Relaxed structures from a DFT study of Ag on Zr's site in ZrN (Fm-3m)

They can include metastable forms and reference structures, such as a clean host or a free molecule. Learned potentials proposed many of the starting structures, and made any amorphous part.

A periodic cell (AgN64Zr63), relaxed in PBEsol:
128
Lattice="0 9.1045 9.1045 9.1045 0 9.1045 9.1045 9.1045 0" pbc="T T T"
N 2.273 2.277 2.275
Zr 4.549 2.29 2.258
N 4.55 4.554 2.271
Zr 6.843 4.555 2.288
N 6.827 6.83 2.275
Zr 6.861 9.106 2.271
Zr 11.344 9.106 2.271
N 9.103 9.106 2.406
N 9.102 6.835 4.54
N 6.831 9.106 4.537
N 11.373 9.106 4.536
N 9.102 11.377 4.54
Zr 4.549 0.001 4.552
N 4.55 2.273 4.552
Zr 6.814 2.26 4.553
N 2.269 4.554 4.552
Zr 4.55 4.554 4.552
N 6.831 4.554 4.552
Zr 9.103 4.554 4.552
N 4.55 6.834 4.552
Zr 6.814 6.847 4.55
Zr 11.391 6.847 4.551
Zr 9.103 9.106 4.622
Zr 6.814 11.365 4.55
Zr 11.391 11.365 4.551
N 6.826 2.277 6.828
N 9.102 4.539 6.833
N 4.55 4.554 6.832
Zr 6.843 4.552 6.816
Zr 11.361 4.552 6.816
N 2.274 6.83 6.828
Zr 4.549 6.817 6.845
N 6.821 6.825 6.823
Zr 9.102 6.813 6.84
N 11.383 6.825 6.823
Zr 13.656 6.817 6.845
N 4.538 9.106 6.833
Zr 6.839 9.106 6.812
Zr 11.366 9.106 6.811
N 13.666 9.106 6.833
Zr 4.549 11.395 6.845
N 6.821 11.387 6.823
Zr 9.102 11.399 6.84
N 11.383 11.387 6.823
Zr 13.656 11.395 6.845
Zr 6.843 13.659 6.815
N 9.102 13.673 6.833
Zr 11.361 13.659 6.816
Zr 9.102 2.273 6.862
N 9.102 9.106 6.859
Zr 9.102 15.939 6.862
N 9.102 2.408 9.104
N 6.831 4.542 9.104
N 11.374 4.542 9.104
Zr 4.55 4.554 9.104
Zr 9.103 4.624 9.104
Zr 13.654 4.554 9.104
N 4.535 6.835 9.104
Zr 6.81 6.843 9.104
Zr 11.395 6.843 9.104
N 13.67 6.835 9.104
Zr 2.27 6.865 9.104
N 9.102 6.86 9.104
Zr 15.935 6.865 9.104
N 2.404 9.106 9.104
Zr 4.62 9.106 9.104
N 6.857 9.106 9.104
Zr 9.103 9.106 9.104
N 11.348 9.106 9.104
Zr 13.584 9.106 9.104
N 15.8 9.106 9.104
Ag 18.205 9.107 9.105
Zr 2.269 11.347 9.104
Zr 15.935 11.347 9.104
N 4.535 11.377 9.104
Zr 6.81 11.369 9.104
N 9.102 11.351 9.104
Zr 11.395 11.369 9.104
N 13.67 11.377 9.104
Zr 9.103 13.588 9.104
N 6.831 13.67 9.104
N 11.374 13.67 9.104
N 9.102 15.804 9.104
Zr 9.102 2.274 11.346
N 9.102 9.106 11.349
Zr 9.102 15.938 11.346
N 9.102 4.539 11.375
Zr 6.843 4.552 11.392
Zr 11.361 4.552 11.392
Zr 4.549 6.817 11.363
N 6.821 6.825 11.385
Zr 9.102 6.813 11.368
N 11.383 6.825 11.385
Zr 13.656 6.817 11.363
N 4.538 9.106 11.375
Zr 6.839 9.106 11.396
Zr 11.366 9.106 11.397
N 13.666 9.106 11.375
N 6.821 11.387 11.385
Zr 9.102 11.399 11.368
N 11.383 11.387 11.385
Zr 13.656 11.395 11.363
N 15.931 11.382 11.38
N 9.102 13.673 11.375
Zr 11.361 13.659 11.392
N 13.655 13.658 11.376
N 11.378 15.935 11.38
Zr 9.103 9.106 13.586
Zr 9.103 4.554 13.657
Zr 6.814 6.847 13.657
N 9.102 6.835 13.668
Zr 11.391 6.847 13.657
N 6.831 9.106 13.671
N 11.373 9.106 13.671
Zr 13.654 9.106 13.656
N 9.103 11.377 13.668
Zr 11.391 11.364 13.657
N 13.655 11.378 13.656
N 11.374 13.658 13.656
Zr 13.654 13.658 13.656
N 15.935 13.658 13.656
N 13.655 15.939 13.656
N 9.102 9.106 15.802
Zr 6.861 9.106 15.937
Zr 11.344 9.106 15.937
N 11.378 11.382 15.933
N 13.655 13.658 15.937
N 15.931 15.935 15.933
